Relaxed structures from a DFT study of an O vacancy near the interface of amorphous HfO2 on amorphous Al2O3

They can include metastable forms and reference structures, such as a clean host or a free molecule. Learned potentials proposed many of the starting structures, and made any amorphous part.

A periodic cell (Al52Hf40O157, charge +1, net moment 1 μB), relaxed in r2SCAN:
249
Lattice="11 0 0 0 11 0 0 0 23.3476" pbc="T T T"
O 0.744 4.527 0.129
Hf 0.049 6.559 0.237
Hf 1.179 9.484 0.31
O 2.406 0.156 0.442
Hf 4.661 2.571 0.52
O 9.672 3.085 0.505
O 3.786 5.412 0.483
O 7.115 7.255 0.669
Hf 8.192 1.831 0.827
Hf 4.527 10.065 0.806
O 1.762 7.581 1.141
O 10.086 8.26 1.149
Hf 8.078 8.957 1.089
O 4.449 7.83 1.27
O 8.659 0.001 1.514
O 7.501 4.969 1.593
O 6.331 9.958 1.614
O 4.431 1.095 1.702
O 1.009 1.931 1.661
Hf 5.395 5.929 1.849
O 5.083 3.825 2.037
O 10.22 5.671 2.018
Hf 0.1 3.777 2.139
O 0.966 9.821 2.355
O 3.514 9.955 2.514
O 7.059 1.788 2.63
Hf 2.371 0.698 2.702
O 1.673 4.417 3.021
Hf 2.927 8.048 3.003
Hf 10.715 8.28 3.143
O 8.402 9.027 3.146
Hf 8.452 5.269 3.333
O 3.93 6.326 3.299
Hf 7.409 10.917 3.369
O 9.571 3.491 3.52
O 6.616 6.474 3.49
O 1.247 7.153 3.685
Hf 5.374 2.711 3.764
O 3.58 1.795 4.007
O 9.428 6.967 4.18
O 1.309 0.862 4.412
O 7.127 3.988 4.37
O 8.98 0.564 4.49
O 4.515 4.277 4.645
Hf 2.589 5.229 4.584
Hf 7.456 7.956 4.734
O 6.332 9.765 4.661
O 3.215 8.648 4.864
O 10.788 9.154 4.938
Hf 8.443 2.52 5.072
O 6.496 1.577 5.183
Hf 10.806 0.1 5.467
O 1.936 3.54 5.536
Hf 5.7 5.602 5.684
O 7.737 6.092 5.787
O 5.748 7.628 5.855
O 1.29 6.061 6.037
Hf 4.621 9.316 6.001
O 4.194 0.304 6.06
Hf 2.646 1.65 6.065
O 10.031 5.078 6.122
Hf 10.485 7.183 6.1
O 10.312 2.093 6.169
O 8.59 8.639 6.203
O 3.785 5.955 6.431
O 1.437 0.028 6.806
O 8.11 3.171 6.926
O 4.361 2.826 7
Hf 0.638 4.123 6.989
Hf 5.666 1.244 7.211
O 0.889 8.219 7.301
O 9.923 10.629 7.388
O 7.745 0.822 7.54
O 6.259 5.019 7.538
Hf 8.412 5.108 7.499
Hf 7.935 9.839 7.596
Hf 2.515 6.973 7.663
O 5.891 10.115 7.66
O 1.626 2.422 7.798
O 3.674 8.717 7.81
O 9.567 6.931 7.866
Hf 9.448 1.799 8.092
O 10.084 3.807 8.42
O 1.506 5.314 8.382
Hf 0.657 9.948 8.357
O 3.885 0.777 8.657
Hf 4.884 4.022 8.658
O 6.015 2.353 8.945
O 4.124 5.897 9.308
O 0.008 0.822 9.361
O 8.399 9.246 9.385
Hf 4.283 9.91 9.413
O 8.374 5.471 9.548
Hf 2.227 1.652 9.597
O 3.171 3.514 9.677
O 2.133 10.34 9.743
O 2.191 7.307 9.892
Hf 9.429 7.33 9.877
O 10.985 8.695 9.905
O 8.87 2.174 9.995
O 5.8 8.439 10.006
Hf 2.173 5.237 10.282
O 5.855 10.927 10.416
Hf 9.581 4.047 10.529
O 0.774 3.796 10.562
O 5.607 3.971 10.805
Hf 5.618 1.872 10.89
Hf 4.563 7.115 10.875
O 10.525 6.048 11.014
Hf 7.248 9.595 11.077
O 3.726 1.498 11.231
O 3.635 8.928 11.22
Hf 10.197 0.836 11.293
Hf 1.517 8.875 11.339
O 8.373 7.855 11.504
O 1.294 1.444 11.571
O 8.245 0.265 11.771
O 3.199 5.952 11.995
O 6.146 6.469 12.043
O 10.169 2.683 12.123
O 8.244 4.414 12.062
Al 6.509 4.72 12.08
O 10.986 10.108 12.099
Al 0.876 3.167 12.225
Al 2.748 1.198 12.712
O 6.482 2.068 12.712
Al 10.738 6.262 12.777
O 1.11 7.442 12.824
Al 7.487 7.307 12.987
O 6.827 9.071 13.007
O 0.637 4.763 13.107
O 2.13 10.45 13.219
Al 8.127 1.307 13.341
O 2.244 2.894 13.363
O 4.271 0.616 13.611
O 9.062 6.315 13.575
Al 2.724 6.599 13.614
O 9.822 0.708 13.691
O 6.568 4.543 13.877
Al 0.337 10.649 13.874
Al 8.363 4.516 13.991
O 3.543 8.176 13.99
Al 5.632 1.521 14.192
Al 3.587 10.005 14.246
O 8.63 2.783 14.314
O 7.019 0.446 14.542
O 4.364 5.821 14.48
Al 1.514 4.088 14.674
Al 6.822 9.679 14.676
O 6.739 7.278 14.752
O 0.864 1.184 14.892
Al 10.222 2.094 14.922
Al 4.88 7.488 15.014
Al 5.367 4.561 15.148
O 1.942 5.838 15.068
O 10.819 9.61 15.21
O 5.165 9.475 15.31
O 5.225 2.729 15.444
O 10.829 3.792 15.355
O 8.213 9.153 15.636
O 8.413 5.178 15.815
O 3.113 10.847 15.762
Al 8.19 7.279 15.907
Al 2.197 1.355 16.022
O 2.41 3.201 15.981
O 9.966 7.051 16.224
O 9.659 1.19 16.34
Al 10.25 5.173 16.438
Al 9.308 10.393 16.364
Al 0.045 8.427 16.499
O 4.249 7.277 16.674
Al 2.319 6.255 16.801
O 5.84 4.867 16.892
Al 4.32 10.283 16.997
Al 5.531 2.335 17.211
O 1.611 7.901 17.151
O 0.755 5.471 17.34
O 7.258 2.838 17.402
Al 7.624 4.667 17.354
O 5.371 0.643 17.493
O 7.32 7.16 17.498
Al 8.536 1.645 17.584
O 10.335 9.662 17.635
O 8.011 10.972 17.632
O 2.521 1.548 17.733
Al 2.541 3.385 17.77
Al 5.562 7.574 17.81
O 3.198 5.145 17.922
O 9.601 4.404 17.968
O 5.441 9.279 18.008
O 2.919 10.067 18.177
O 4.425 3.127 18.444
Al 4.908 4.934 18.469
Al 6.716 10.345 18.628
Al 2.094 8.649 18.677
O 1.181 3.505 18.951
Al 0.189 4.996 19.005
O 7.607 5.141 19.101
Al 2.668 0.497 19.222
O 9.147 2.062 19.157
O 5.305 6.535 19.189
Al 10.674 10.36 19.227
Al 7.929 7.04 19.299
O 0.842 0.625 19.519
O 7.445 8.931 19.534
Al 8.819 3.86 19.604
O 9.629 7.045 19.56
O 0.691 9.004 19.696
O 1.071 6.272 19.934
O 3.066 7.915 19.922
O 6.662 0.471 20.113
Al 0.987 2.274 20.196
O 2.745 1.95 20.308
O 5.364 4.385 20.317
Al 3.96 3.185 20.406
O 9.435 10.771 20.39
Al 8.265 1.272 20.537
O 10.273 4.265 20.544
Al 10.973 7.584 20.46
O 3.812 10.618 20.499
Al 2.662 6.312 20.728
O 7.858 3.042 20.891
Al 5.717 6.069 21
O 7.2 7.038 21.049
O 2.969 4.539 21.076
Al 3.969 8.882 21.148
Al 5.248 0.36 21.25
Al 7.177 8.785 21.257
O 5.031 2.213 21.51
Al 6.397 3.469 21.661
O 4.341 7 21.707
O 5.614 9.506 21.808
O 0.453 2.412 21.893
Al 9.538 10.623 22.134
O 0.082 8.109 22.175
O 8.456 0.994 22.323
Al 10.365 3.882 22.341
O 6.402 5.079 22.437
O 1.946 6.352 22.39
O 8.389 9.305 22.441
O 9.437 5.56 22.72
O 3.08 8.959 22.746
Al 2.479 4.589 22.856
O 0.06 10.962 22.896
O 2.784 2.834 23.201
Al 1.334 1.551 23.256
O 6.603 2.656 23.307
Al 7.784 5.739 23.343
Al 3.315 7.144 23.341

A periodic cell (Al52Hf40O157, charge +2), relaxed in r2SCAN:
249
Lattice="11 0 0 0 11 0 0 0 23.3476" pbc="T T T"
O 6.506 2.692 0.026
Al 3.306 7.044 -0.002
O 0.762 4.473 0.154
Hf 0.1 6.532 0.232
Hf 1.239 9.454 0.276
O 2.341 0.192 0.458
O 9.64 3.1 0.496
O 3.761 5.348 0.539
O 7.193 7.359 0.583
Hf 4.601 2.305 0.728
Hf 4.813 9.672 0.735
Hf 8.145 1.851 0.772
Hf 8.232 8.969 1.139
O 1.816 7.565 1.176
O 4.521 7.65 1.247
O 10.196 8.251 1.184
O 8.671 0.023 1.499
O 7.586 5.069 1.47
O 0.903 1.858 1.677
Hf 5.499 5.818 1.785
O 6.441 9.786 1.825
O 10.3 5.688 2.033
Hf 0.139 3.743 2.123
O 5.239 3.828 2.051
O 3.593 9.902 2.263
O 1 9.809 2.376
O 6.965 1.688 2.538
Hf 2.233 0.519 2.609
O 4.048 1.599 2.583
Hf 3.047 7.992 2.986
O 1.698 4.317 3.085
Hf 8.515 5.302 3.212
Hf 10.809 8.217 3.182
O 8.566 9.046 3.208
O 4.038 6.284 3.405
O 6.712 6.495 3.423
Hf 7.541 10.927 3.398
O 9.611 3.517 3.491
O 1.39 7.114 3.728
Hf 5.529 2.753 3.756
O 9.487 6.942 4.209
O 7.188 3.99 4.253
O 9.123 0.663 4.465
O 1.571 0.918 4.48
Hf 2.585 5.204 4.611
O 4.49 4.143 4.706
Hf 7.491 7.957 4.723
O 3.28 8.895 4.72
O 6.486 9.839 4.759
O 10.884 9.183 4.936
Hf 8.573 2.597 5.096
O 6.642 1.635 5.175
Hf 10.949 0.137 5.456
O 2.009 3.497 5.673
Hf 5.639 5.654 5.652
O 5.692 7.695 5.739
O 4.285 0.525 5.843
O 7.666 6.139 5.827
Hf 4.655 9.439 5.953
O 9.969 5.067 6.131
O 1.249 6.033 6.052
Hf 10.462 7.189 6.143
O 10.383 2.152 6.203
O 8.643 8.611 6.211
O 3.752 6.029 6.386
Hf 2.689 1.692 6.463
O 1.454 0.035 6.89
O 8.087 3.191 6.94
Hf 0.594 4.159 7.006
O 4.376 2.886 7.098
Hf 5.771 1.341 7.167
O 0.882 8.224 7.33
O 9.945 10.645 7.329
O 6.191 5.04 7.508
Hf 8.351 5.13 7.516
Hf 7.947 9.873 7.546
O 7.799 0.856 7.57
O 5.877 10.246 7.603
Hf 2.513 7.005 7.689
O 3.678 8.785 7.743
O 9.56 6.91 7.897
O 1.492 2.471 7.96
Hf 9.492 1.823 8.132
O 10.052 3.848 8.447
O 1.483 5.355 8.405
Hf 0.598 9.943 8.416
O 3.694 0.818 8.49
Hf 4.91 4.052 8.748
O 6.003 2.325 8.984
O 4.112 5.922 9.311
O 8.361 9.271 9.344
O 10.934 0.788 9.416
Hf 4.21 9.974 9.382
O 8.313 5.489 9.565
Hf 2.15 1.697 9.713
O 3.167 3.536 9.708
O 2.089 10.377 9.77
Hf 9.395 7.336 9.896
O 2.241 7.355 9.903
O 10.967 8.682 9.947
O 8.848 2.2 10.008
O 5.732 8.485 9.956
Hf 2.16 5.248 10.296
O 5.784 10.955 10.366
O 0.783 3.778 10.58
Hf 9.547 4.071 10.551
O 5.598 3.971 10.829
Hf 5.619 1.874 10.942
Hf 4.495 7.184 10.874
O 10.496 6.049 11.024
Hf 7.183 9.614 11.044
O 3.701 1.482 11.229
O 3.61 9.009 11.231
Hf 10.117 0.857 11.352
Hf 1.494 8.92 11.403
O 8.319 7.893 11.487
O 1.246 1.448 11.632
O 8.152 0.305 11.771
O 3.172 5.972 12.003
O 6.098 6.515 12.025
O 10.133 2.722 12.137
O 8.206 4.439 12.069
Al 6.475 4.774 12.093
O 10.935 10.124 12.121
Al 0.84 3.191 12.264
Al 2.72 1.211 12.746
O 6.43 2.091 12.767
Al 10.71 6.281 12.795
O 1.082 7.457 12.833
Al 7.443 7.346 12.984
O 6.781 9.111 12.987
O 0.609 4.783 13.13
O 2.089 10.45 13.223
Al 8.064 1.327 13.382
O 2.22 2.91 13.384
O 4.22 0.634 13.648
O 9.025 6.35 13.568
Al 2.714 6.597 13.642
O 9.777 0.735 13.68
O 6.541 4.603 13.88
Al 0.295 10.668 13.897
Al 8.33 4.542 14
O 3.505 8.191 14
Al 5.579 1.533 14.248
O 8.589 2.806 14.328
Al 3.541 10.01 14.274
O 4.335 5.859 14.492
O 6.975 0.457 14.571
Al 1.488 4.089 14.708
O 6.713 7.322 14.747
Al 6.788 9.684 14.68
O 0.815 1.194 14.915
Al 10.174 2.109 14.949
Al 4.852 7.525 15.036
O 1.918 5.837 15.092
Al 5.345 4.607 15.158
O 10.784 9.621 15.22
O 5.129 9.492 15.314
O 5.179 2.797 15.43
O 10.796 3.797 15.37
O 8.185 9.166 15.636
O 8.385 5.2 15.815
O 3.039 10.816 15.788
Al 8.178 7.288 15.902
O 2.372 3.196 16.013
Al 2.151 1.341 16.062
O 9.956 7.058 16.215
O 9.574 1.183 16.343
Al 9.267 10.386 16.393
Al 10.217 5.179 16.454
Al 0.029 8.435 16.503
O 4.274 7.318 16.705
Al 2.261 6.248 16.831
O 5.819 4.896 16.908
Al 4.317 10.301 17.006
Al 5.475 2.391 17.194
O 1.596 7.907 17.157
O 5.282 0.716 17.384
O 7.211 2.85 17.39
Al 7.608 4.666 17.359
O 0.712 5.471 17.368
O 7.34 7.176 17.508
Al 8.452 1.627 17.598
O 10.314 9.661 17.646
O 7.977 10.94 17.698
O 2.474 1.54 17.768
Al 2.519 3.384 17.798
Al 5.592 7.616 17.825
O 9.553 4.397 17.971
O 3.17 5.183 17.959
O 5.477 9.327 18.032
O 2.943 10.054 18.22
O 4.379 3.162 18.444
Al 4.891 4.981 18.49
Al 2.096 8.638 18.687
Al 6.782 10.25 18.765
O 1.155 3.506 18.973
Al 0.14 4.987 19.03
O 7.577 5.134 19.113
O 9.052 2.066 19.169
O 5.36 6.587 19.217
Al 10.668 10.353 19.236
Al 2.677 0.479 19.257
Al 7.931 6.986 19.321
O 0.838 0.605 19.557
Al 8.763 3.844 19.63
O 9.633 6.994 19.579
O 7.439 8.817 19.634
O 0.678 8.984 19.693
O 3.047 7.871 19.93
O 1.052 6.234 19.969
O 6.642 0.384 20.206
Al 0.997 2.262 20.206
O 2.744 1.932 20.326
O 5.329 4.424 20.307
Al 3.964 3.174 20.384
O 9.407 10.774 20.372
O 10.229 4.236 20.55
Al 10.977 7.564 20.469
Al 8.202 1.28 20.555
O 3.829 10.585 20.572
Al 2.646 6.257 20.746
O 7.799 3.059 20.947
Al 5.702 6.054 21.013
O 2.942 4.481 21.108
Al 3.965 8.836 21.143
O 7.276 6.927 21.176
Al 5.21 0.397 21.377
O 5.048 2.222 21.416
Al 7.201 8.688 21.368
Al 6.319 3.468 21.733
O 4.302 6.926 21.71
O 0.45 2.412 21.902
O 5.613 9.331 21.883
Al 9.544 10.634 22.108
O 0.136 8.099 22.184
O 8.447 0.993 22.321
Al 10.357 3.88 22.341
O 1.933 6.288 22.418
O 6.316 5.095 22.496
O 8.439 9.307 22.468
O 9.492 5.589 22.699
O 3.096 8.881 22.754
Al 2.514 4.503 22.89
O 0.065 10.926 22.879
Al 7.787 5.869 23.149
O 5.06 0.472 23.225
Al 1.262 1.515 23.256
O 2.825 2.766 23.299

A periodic cell (Al52Hf40O157), relaxed in r2SCAN:
249
Lattice="11 0 0 0 11 0 0 0 23.3476" pbc="T T T"
Al 3.322 7.157 0.01
O 0.758 4.522 0.138
Hf 0.063 6.563 0.233
Hf 1.201 9.503 0.335
Hf 4.686 2.302 0.385
O 2.414 0.186 0.476
O 9.683 3.094 0.508
O 3.757 5.438 0.51
O 7.175 7.271 0.642
Hf 8.198 1.842 0.824
Hf 4.57 10.094 0.818
O 10.101 8.255 1.149
Hf 8.106 8.959 1.083
O 1.756 7.597 1.162
O 4.463 7.792 1.292
O 8.665 0.004 1.503
O 7.498 4.962 1.584
O 0.999 1.935 1.67
O 6.35 9.926 1.666
Hf 5.365 5.818 1.83
O 4.451 1.069 1.878
O 5.063 3.74 1.949
O 10.217 5.669 2.016
Hf 0.092 3.774 2.14
O 0.916 9.858 2.359
O 3.464 9.918 2.498
O 7.096 1.782 2.639
Hf 2.367 0.684 2.709
O 1.666 4.41 3.026
Hf 2.966 8.007 2.996
Hf 10.735 8.274 3.139
O 8.427 9.024 3.152
Hf 8.443 5.264 3.328
O 3.949 6.276 3.319
Hf 7.405 10.896 3.354
O 9.559 3.483 3.521
O 6.615 6.457 3.482
Hf 5.316 2.655 3.657
O 1.266 7.146 3.689
O 3.521 1.79 4.064
O 9.441 6.96 4.179
O 7.099 3.972 4.34
O 1.284 0.846 4.419
O 8.97 0.546 4.491
O 4.507 4.223 4.612
Hf 2.593 5.199 4.582
Hf 7.462 7.936 4.717
O 6.342 9.748 4.675
O 3.242 8.612 4.866
Hf 8.401 2.503 5.042
O 10.796 9.134 4.952
O 6.463 1.563 5.162
Hf 10.786 0.088 5.459
O 1.917 3.525 5.544
Hf 5.71 5.563 5.621
O 7.748 6.056 5.75
O 5.758 7.594 5.849
O 1.306 6.054 6.041
Hf 4.641 9.29 5.997
O 4.181 0.275 6.074
Hf 2.631 1.631 6.055
O 10.044 5.08 6.125
Hf 10.501 7.179 6.095
O 10.299 2.078 6.165
O 8.582 8.618 6.203
O 3.8 5.904 6.429
O 1.426 0.016 6.811
O 8.106 3.166 6.902
O 4.341 2.814 6.995
Hf 0.637 4.12 6.993
Hf 5.66 1.242 7.175
O 0.905 8.204 7.31
O 9.915 10.615 7.393
O 7.739 0.816 7.512
O 6.262 5.005 7.501
Hf 8.411 5.101 7.479
Hf 7.931 9.831 7.584
Hf 2.54 6.949 7.65
O 5.889 10.113 7.668
O 1.61 2.417 7.809
O 3.687 8.697 7.814
O 9.567 6.928 7.86
Hf 9.439 1.792 8.072
Hf 0.654 9.936 8.349
O 10.074 3.801 8.414
O 1.5 5.318 8.389
Hf 4.879 4.024 8.615
O 3.879 0.779 8.669
O 6.008 2.357 8.92
O 4.119 5.898 9.286
O 0 0.814 9.359
O 8.393 9.243 9.378
Hf 4.282 9.913 9.403
O 8.365 5.468 9.535
Hf 2.221 1.65 9.594
O 3.175 3.511 9.671
O 2.127 10.332 9.739
O 2.21 7.302 9.913
Hf 9.421 7.325 9.868
O 10.984 8.682 9.908
O 8.858 2.17 9.983
O 5.795 8.44 10.007
Hf 2.178 5.227 10.281
O 5.851 10.932 10.419
Hf 9.571 4.042 10.515
O 0.772 3.797 10.563
O 5.607 3.981 10.788
Hf 5.606 1.885 10.867
Hf 4.544 7.12 10.861
O 10.514 6.045 11.01
Hf 7.245 9.598 11.069
O 3.719 1.508 11.238
O 3.634 8.937 11.222
Hf 10.196 0.831 11.283
Hf 1.515 8.873 11.335
O 8.364 7.855 11.496
O 1.286 1.446 11.573
O 8.248 0.262 11.769
O 3.203 5.942 12
O 6.133 6.477 12.036
O 10.155 2.682 12.108
O 8.239 4.421 12.052
Al 6.504 4.73 12.065
O 10.985 10.108 12.102
Al 0.861 3.167 12.225
Al 2.743 1.205 12.716
O 6.478 2.074 12.692
Al 10.734 6.262 12.77
O 1.11 7.437 12.821
Al 7.478 7.313 12.979
O 6.828 9.08 13.003
O 0.621 4.76 13.113
O 2.125 10.465 13.229
Al 8.129 1.319 13.327
O 2.228 2.895 13.368
O 4.264 0.631 13.622
O 9.058 6.321 13.568
Al 2.729 6.602 13.617
O 9.823 0.719 13.691
O 6.565 4.557 13.864
Al 0.331 10.656 13.88
Al 8.36 4.527 13.981
O 3.535 8.188 13.994
Al 5.631 1.54 14.182
O 8.629 2.795 14.305
Al 3.583 10.017 14.256
O 7.018 0.464 14.531
O 4.363 5.841 14.482
Al 1.507 4.087 14.68
O 6.74 7.285 14.746
Al 6.821 9.698 14.668
O 0.853 1.187 14.916
Al 10.213 2.098 14.932
Al 4.882 7.509 15.016
Al 5.371 4.583 15.143
O 1.94 5.838 15.069
O 10.816 9.613 15.211
O 5.167 9.49 15.301
O 5.223 2.755 15.428
O 10.825 3.793 15.364
O 8.207 9.168 15.632
O 8.412 5.188 15.808
O 3.105 10.847 15.773
Al 8.19 7.29 15.901
Al 2.191 1.356 16.043
O 2.406 3.204 15.989
O 9.966 7.063 16.22
O 9.629 1.195 16.343
Al 10.245 5.18 16.442
Al 9.287 10.401 16.384
Al 0.043 8.441 16.506
O 4.267 7.308 16.676
Al 2.303 6.263 16.805
O 5.843 4.886 16.886
Al 4.326 10.306 17.01
Al 5.519 2.366 17.202
O 1.614 7.916 17.154
Al 7.626 4.672 17.347
O 0.744 5.487 17.345
O 7.249 2.851 17.389
O 5.351 0.682 17.479
O 7.33 7.181 17.491
Al 8.513 1.649 17.594
O 10.334 9.681 17.639
O 2.529 1.554 17.748
O 7.99 10.977 17.654
Al 2.551 3.392 17.779
Al 5.58 7.611 17.81
O 3.198 5.167 17.914
O 9.597 4.399 17.96
O 5.459 9.314 18.013
O 2.933 10.076 18.195
O 4.423 3.159 18.437
Al 4.912 4.972 18.469
Al 2.103 8.658 18.686
Al 6.723 10.352 18.696
O 1.184 3.518 18.951
Al 0.185 5.009 19.016
O 7.61 5.152 19.084
O 9.125 2.069 19.161
O 5.316 6.577 19.183
Al 10.688 10.377 19.233
Al 2.708 0.503 19.255
Al 7.942 7.042 19.294
O 0.866 0.631 19.536
O 9.649 7.023 19.537
O 7.469 8.925 19.543
Al 8.814 3.867 19.605
O 0.688 9.006 19.688
O 1.081 6.274 19.944
O 3.063 7.926 19.938
O 6.653 0.455 20.187
Al 1.009 2.285 20.201
O 2.764 1.975 20.308
O 5.362 4.435 20.296
Al 3.971 3.22 20.402
O 9.442 10.786 20.382
O 10.272 4.266 20.54
Al 10.977 7.585 20.459
O 3.839 10.63 20.531
Al 8.246 1.286 20.554
Al 2.665 6.323 20.759
O 7.842 3.066 20.887
Al 5.718 6.099 21.002
O 7.228 7.028 21.039
O 2.966 4.548 21.094
Al 3.975 8.894 21.162
Al 7.191 8.774 21.269
Al 5.247 0.353 21.437
O 5.039 2.288 21.498
Al 6.395 3.514 21.676
O 4.323 6.986 21.711
O 5.621 9.419 21.817
O 0.467 2.424 21.895
Al 9.559 10.639 22.126
O 0.079 8.106 22.17
O 8.508 1.029 22.322
Al 10.378 3.887 22.344
O 6.393 5.118 22.444
O 1.942 6.359 22.412
O 8.406 9.328 22.435
O 9.452 5.554 22.716
O 3.088 8.968 22.767
Al 2.504 4.574 22.884
O 0.089 10.964 22.879
O 2.808 2.814 23.206
Al 1.34 1.564 23.267
O 6.63 2.698 23.307
Al 7.798 5.745 23.341

A periodic cell (Al52Hf40O157, charge +2), relaxed in HSE06:
249
Lattice="11 0 0 0 11 0 0 0 23.3476" pbc="T T T"
O 6.498 2.682 0.017
O 0.761 4.472 0.156
Hf 0.098 6.527 0.228
Hf 1.239 9.45 0.271
O 2.325 0.197 0.456
O 9.638 3.093 0.495
O 3.76 5.348 0.532
O 7.216 7.367 0.553
Hf 4.596 2.293 0.723
Hf 4.829 9.653 0.71
Hf 8.141 1.847 0.761
Hf 8.245 8.968 1.12
O 1.819 7.563 1.16
O 4.521 7.642 1.24
O 10.209 8.252 1.181
O 8.67 0.025 1.493
O 7.562 5.076 1.469
O 0.906 1.862 1.682
Hf 5.473 5.808 1.802
O 6.454 9.782 1.802
O 5.227 3.818 2.045
O 10.288 5.68 2.023
Hf 0.141 3.746 2.127
O 3.595 9.897 2.227
O 1.014 9.798 2.372
O 6.968 1.683 2.537
Hf 2.24 0.513 2.601
O 4.052 1.593 2.579
Hf 3.041 8.001 2.97
O 1.682 4.325 3.106
Hf 8.511 5.303 3.201
Hf 10.803 8.231 3.187
O 8.569 9.04 3.193
O 4.022 6.283 3.389
O 6.711 6.493 3.426
Hf 7.55 10.917 3.381
O 9.613 3.526 3.495
O 1.385 7.135 3.722
Hf 5.54 2.757 3.753
O 7.198 3.981 4.238
O 9.486 6.941 4.21
O 9.12 0.664 4.46
O 1.571 0.905 4.472
Hf 2.595 5.205 4.619
O 4.509 4.157 4.705
Hf 7.497 7.952 4.722
O 3.311 8.904 4.695
O 6.492 9.833 4.739
O 10.877 9.189 4.938
Hf 8.573 2.592 5.092
O 6.639 1.647 5.183
Hf 10.954 0.145 5.457
O 2.022 3.499 5.688
Hf 5.647 5.657 5.674
O 5.709 7.696 5.747
O 7.671 6.133 5.829
O 4.29 0.523 5.862
Hf 4.669 9.44 5.948
O 1.263 6.042 6.056
Hf 10.464 7.196 6.149
O 10.384 2.144 6.2
O 9.989 5.09 6.155
O 8.641 8.614 6.21
O 3.76 6.037 6.389
Hf 2.698 1.692 6.481
O 1.448 0.044 6.894
O 8.113 3.196 6.937
Hf 0.61 4.166 7.018
O 4.388 2.881 7.106
Hf 5.777 1.337 7.174
O 0.884 8.228 7.336
O 9.948 10.648 7.336
O 6.205 5.035 7.52
Hf 8.368 5.134 7.521
O 7.805 0.858 7.577
Hf 7.958 9.875 7.551
O 5.892 10.244 7.593
Hf 2.514 7.014 7.689
O 3.683 8.79 7.739
O 9.553 6.928 7.903
O 1.498 2.474 7.969
Hf 9.5 1.828 8.133
O 1.504 5.357 8.408
Hf 0.599 9.95 8.423
O 3.691 0.816 8.502
O 10.065 3.849 8.452
Hf 4.924 4.047 8.759
O 6.002 2.317 8.996
O 4.131 5.907 9.338
O 10.942 0.785 9.421
O 8.357 9.268 9.351
Hf 4.207 9.969 9.39
O 8.332 5.49 9.566
Hf 2.154 1.697 9.724
O 3.182 3.528 9.714
O 2.091 10.373 9.776
O 2.262 7.35 9.896
Hf 9.395 7.34 9.904
O 8.879 2.202 10.014
O 5.724 8.492 9.965
O 10.975 8.682 9.952
Hf 2.187 5.246 10.295
O 5.776 10.953 10.379
O 0.8 3.792 10.595
Hf 9.561 4.079 10.559
O 5.609 3.963 10.838
Hf 4.497 7.187 10.887
Hf 5.606 1.871 10.953
O 10.486 6.053 11.038
Hf 7.182 9.615 11.052
O 3.69 1.479 11.245
O 3.604 9.007 11.235
Hf 10.12 0.869 11.361
Hf 1.492 8.924 11.411
O 8.318 7.898 11.493
O 1.243 1.454 11.638
O 8.155 0.307 11.771
O 3.172 5.98 12.01
O 6.105 6.513 12.025
O 10.141 2.735 12.141
O 8.21 4.439 12.071
Al 6.485 4.775 12.094
O 10.941 10.13 12.129
Al 0.843 3.199 12.273
Al 2.71 1.212 12.761
O 6.422 2.081 12.773
Al 10.711 6.279 12.803
O 1.079 7.456 12.837
Al 7.446 7.343 12.988
O 6.785 9.107 12.99
O 0.61 4.787 13.143
O 2.086 10.456 13.234
Al 8.056 1.324 13.383
O 2.209 2.907 13.397
O 9.025 6.347 13.573
O 4.209 0.641 13.664
O 9.777 0.744 13.673
Al 2.711 6.598 13.651
O 6.544 4.611 13.878
Al 0.291 10.672 13.903
Al 8.331 4.542 13.998
O 3.498 8.193 14.01
Al 5.576 1.528 14.257
O 8.584 2.806 14.322
Al 3.535 10.014 14.284
O 4.336 5.868 14.496
O 6.971 0.449 14.568
Al 1.476 4.085 14.717
Al 6.785 9.675 14.681
O 6.713 7.333 14.751
O 0.804 1.192 14.925
Al 10.165 2.109 14.946
Al 4.848 7.531 15.043
O 1.919 5.83 15.098
Al 5.349 4.616 15.153
O 10.771 9.626 15.223
O 5.124 9.496 15.311
O 5.179 2.809 15.42
O 10.784 3.797 15.372
O 8.18 9.165 15.643
O 8.38 5.201 15.819
O 3.03 10.814 15.795
Al 8.175 7.289 15.907
O 2.359 3.189 16.018
Al 2.143 1.339 16.065
O 9.95 7.06 16.216
O 9.555 1.183 16.335
Al 9.263 10.388 16.391
Al 10.203 5.178 16.458
Al 0.019 8.439 16.504
O 4.29 7.327 16.711
Al 2.234 6.24 16.835
O 5.813 4.89 16.906
Al 4.319 10.31 17.005
Al 5.467 2.408 17.182
O 1.586 7.904 17.157
O 5.267 0.735 17.354
O 7.204 2.854 17.387
Al 7.599 4.668 17.361
O 0.694 5.468 17.372
O 7.341 7.17 17.513
Al 8.437 1.627 17.591
O 10.315 9.671 17.643
O 7.973 10.94 17.699
O 2.459 1.538 17.77
Al 2.511 3.38 17.8
Al 5.6 7.625 17.829
O 3.157 5.184 17.95
O 9.545 4.396 17.974
O 5.486 9.341 18.03
O 2.945 10.051 18.221
O 4.366 3.169 18.434
Al 4.876 4.989 18.477
Al 2.093 8.637 18.684
Al 6.797 10.239 18.773
O 1.151 3.506 18.977
Al 0.129 4.984 19.036
O 7.573 5.129 19.113
O 9.039 2.064 19.159
O 5.352 6.587 19.21
Al 10.67 10.356 19.233
Al 2.673 0.478 19.253
Al 7.934 6.975 19.323
O 0.84 0.602 19.567
Al 8.757 3.837 19.624
O 9.636 6.978 19.582
O 7.445 8.81 19.633
O 0.67 8.98 19.683
O 3.037 7.871 19.932
O 1.052 6.228 19.968
O 6.639 0.374 20.206
Al 1.003 2.263 20.208
O 2.748 1.931 20.316
O 5.319 4.424 20.293
Al 3.96 3.179 20.374
O 9.407 10.78 20.363
Al 8.197 1.278 20.546
Al 10.979 7.558 20.464
O 10.221 4.223 20.55
O 3.829 10.579 20.568
Al 2.644 6.254 20.745
O 7.79 3.049 20.935
Al 5.701 6.048 21
O 2.94 4.479 21.106
Al 3.961 8.832 21.137
O 7.27 6.924 21.157
Al 5.201 0.401 21.365
O 5.044 2.223 21.404
Al 7.2 8.679 21.365
Al 6.316 3.463 21.722
O 4.297 6.919 21.699
O 0.456 2.412 21.903
O 5.611 9.315 21.879
Al 9.544 10.64 22.095
O 0.136 8.087 22.179
O 8.45 0.997 22.311
Al 10.355 3.875 22.342
O 1.931 6.28 22.415
O 6.326 5.088 22.472
O 8.438 9.316 22.453
O 9.489 5.578 22.701
O 3.099 8.879 22.748
Al 2.513 4.502 22.884
O 0.059 10.918 22.874
O 5.047 0.464 23.208
Al 7.783 5.857 23.152
Al 1.255 1.522 23.262
O 2.825 2.769 23.299
Al 3.304 7.04 23.336
